Relaxed surfaces of ScHf2Ni9 (R-3m)

Miller indices refer to the conventional cell with roughly a = 5.2 Å, c = 18.9 Å. A slab's termination, or an adsorbate's site, needn't be the most stable one. Unless it was free, the lattice is the bulk crystal's, which may come from another functional.

A (0001) slab (4 Hf, 18 Ni and 2 Sc atoms), relaxed in PBEsol with the first 8 atoms held:
24
Lattice="5.2079 0 0 -2.6039 4.5102 0 0 0 25.5466" pbc="T T F"
Sc 0 0 11.729
Ni 2.604 0 11.729
Ni -1.302 2.255 11.729
Ni 1.302 2.255 11.729
Ni 1.391 0.803 13.817
Ni 3.817 0.803 13.817
Ni 2.604 2.904 13.817
Hf 0 3.007 13.901
Ni 2.604 0 7.541
Ni -1.302 2.255 7.541
Ni 1.302 2.255 7.541
Hf 0 0 7.599
Hf 2.604 1.503 9.583
Ni 0 1.595 9.628
Ni -1.223 3.713 9.628
Ni 1.223 3.713 9.628
Hf 0 0 15.871
Ni 2.604 0.078 15.966
Ni 1.37 2.216 15.966
Ni 3.838 2.216 15.966
Ni 1.294 0.747 17.971
Ni 3.913 0.747 17.971
Ni 2.604 3.015 17.971
Sc 0 3.007 18.12

A (01-12) slab (6 Hf, 27 Ni and 3 Sc atoms), relaxed in PBEsol with the first 12 atoms held:
36
Lattice="5.2079 0 0 0 6.9962 0 0 0 25.6643" pbc="T T F"
Ni 1.213 2.828 11.572
Ni 3.995 2.828 11.572
Ni 0 5.058 11.744
Sc 2.604 5.058 11.744
Ni 1.213 0.292 11.917
Ni 3.995 0.292 11.917
Hf 2.604 1.805 13.526
Ni 0 1.925 13.469
Ni 1.302 4.089 13.781
Ni 3.906 4.089 13.781
Hf 0 6.372 14.035
Ni 2.604 6.253 14.092
Sc 0 0.078 7.635
Ni 1.363 4.791 7.577
Ni 3.845 4.791 7.577
Ni 1.388 2.284 7.841
Ni 3.82 2.284 7.841
Ni 2.604 6.977 7.794
Ni 2.604 3.875 9.42
Hf 0 3.739 9.47
Ni 1.277 6.041 9.699
Ni 3.931 6.041 9.699
Hf 2.604 1.34 9.941
Ni 0 1.179 10.018
Ni 1.37 0.877 15.638
Ni 3.838 0.877 15.638
Sc 0 3.1 15.775
Ni 2.604 3.153 15.839
Ni 1.387 5.371 16.037
Ni 3.821 5.371 16.037
Ni 2.604 0.002 17.499
Hf 0 6.855 17.633
Ni 1.309 2.159 17.798
Ni 3.899 2.159 17.798
Ni 0 4.243 17.983
Hf 2.604 4.433 18.073

A (02-21) slab (10 Hf, 45 Ni and 5 Sc atoms), relaxed in PBEsol:
60
Lattice="5.2079 0 0 -2.6039 12.7233 0 0 0 25.0587" pbc="T T F"
Ni 1.361 2.141 7.628
Ni 3.847 2.141 7.628
Hf 2.604 8.661 7.649
Ni 0 8.499 7.787
Sc 2.604 12.629 7.993
Ni -1.31 6.411 8.108
Ni 1.31 6.411 8.108
Ni 0 12.72 8.181
Ni 2.604 4.245 8.276
Hf 0 4.148 8.545
Ni -1.179 10.545 8.596
Ni 1.179 10.545 8.596
Ni 0 1.878 9.84
Hf 2.604 2.025 9.813
Ni -1.254 8.266 9.783
Ni 1.254 8.266 9.783
Sc 2.604 6.038 10.267
Ni 0 6.087 10.293
Ni -1.321 12.467 10.28
Ni 1.321 12.467 10.28
Ni 0 10.301 10.731
Hf 2.604 10.245 10.761
Ni 1.181 3.925 10.855
Ni 4.026 3.925 10.855
Ni 1.201 1.636 11.972
Ni 4.007 1.636 11.972
Ni 2.604 7.979 12.093
Hf 0 8.072 12.065
Ni 1.302 5.829 12.529
Ni 3.906 5.829 12.529
Sc 0 12.19 12.529
Ni 2.604 12.19 12.529
Hf 2.604 3.585 12.994
Ni 0 3.679 12.966
Ni -1.403 10.022 13.087
Ni 1.403 10.022 13.087
Ni -1.422 7.733 14.203
Ni 1.422 7.733 14.203
Hf 0 1.413 14.298
Ni 2.604 1.357 14.328
Sc 0 5.62 14.792
Ni 2.604 5.57 14.766
Ni -1.321 11.914 14.779
Ni 1.321 11.914 14.779
Hf 0 9.633 15.245
Ni 2.604 9.779 15.219
Ni 1.35 3.392 15.276
Ni 3.858 3.392 15.276
Ni 1.425 1.113 16.462
Ni 3.783 1.113 16.462
Hf 2.604 7.509 16.514
Ni 0 7.412 16.783
Ni 0 11.661 16.878
Ni 1.294 5.247 16.951
Ni 3.914 5.247 16.951
Sc 2.604 11.752 17.065
Ni 2.604 3.158 17.272
Hf 0 2.996 17.41
Ni -1.243 9.516 17.431
Ni 1.243 9.516 17.431

A (10-11) slab (12 Hf, 54 Ni and 6 Sc atoms), relaxed in PBEsol:
72
Lattice="5.2079 0 0 0 12.9871 0 0 0 28.1629" pbc="T T F"
Sc 0 12.967 7.601
Ni 2.604 12.857 7.92
Hf 2.604 2.42 8.476
Hf 0 8.889 8.508
Ni 0 2.419 8.659
Ni 2.604 8.86 8.674
Ni 1.232 4.604 8.794
Ni 3.976 4.604 8.794
Ni 1.368 11.036 8.762
Ni 3.84 11.036 8.762
Ni 1.327 6.972 9.623
Ni 3.881 6.972 9.623
Ni 1.26 0.565 9.736
Ni 3.948 0.565 9.736
Ni 1.361 9.37 10.632
Ni 3.847 9.37 10.632
Ni 1.237 2.895 10.653
Ni 3.971 2.895 10.653
Ni 0 5.138 10.802
Ni 2.604 11.641 10.802
Hf 2.604 5.076 10.92
Hf 0 11.568 10.909
Sc 0 7.51 11.835
Sc 2.604 1.046 11.931
Ni 0 1.056 11.92
Ni 2.604 7.543 11.885
Hf 0 3.506 12.871
Hf 2.604 10.006 12.852
Ni 2.604 3.452 12.975
Ni 0 9.934 12.951
Ni 1.392 5.693 13.144
Ni 3.816 5.693 13.144
Ni 1.207 12.185 13.16
Ni 4.001 12.185 13.16
Ni 1.298 1.57 14.109
Ni 3.91 1.57 14.109
Ni 1.298 8.056 14.053
Ni 3.91 8.056 14.053
Ni 1.392 3.933 15.019
Ni 3.816 3.933 15.019
Ni 1.207 10.428 15.003
Ni 4.001 10.428 15.003
Ni 2.604 6.174 15.188
Ni 0 12.679 15.212
Hf 0 6.12 15.291
Hf 2.604 12.607 15.311
Ni 0 8.57 16.242
Sc 2.604 8.58 16.232
Sc 0 2.116 16.328
Ni 2.604 2.084 16.278
Hf 2.604 4.551 17.243
Hf 0 11.046 17.254
Ni 0 4.488 17.36
Ni 2.604 10.973 17.361
Ni 1.361 0.256 17.531
Ni 3.847 0.256 17.531
Ni 1.237 6.731 17.51
Ni 3.971 6.731 17.51
Ni 1.26 9.061 18.427
Ni 3.948 9.061 18.427
Ni 1.327 2.654 18.54
Ni 3.881 2.654 18.54
Ni 1.232 5.022 19.369
Ni 3.976 5.022 19.369
Ni 1.368 11.577 19.401
Ni 3.84 11.577 19.401
Ni 2.604 0.766 19.489
Ni 0 7.207 19.504
Hf 0 0.737 19.655
Hf 2.604 7.206 19.687
Ni 2.604 9.756 20.243
Sc 0 9.647 20.562
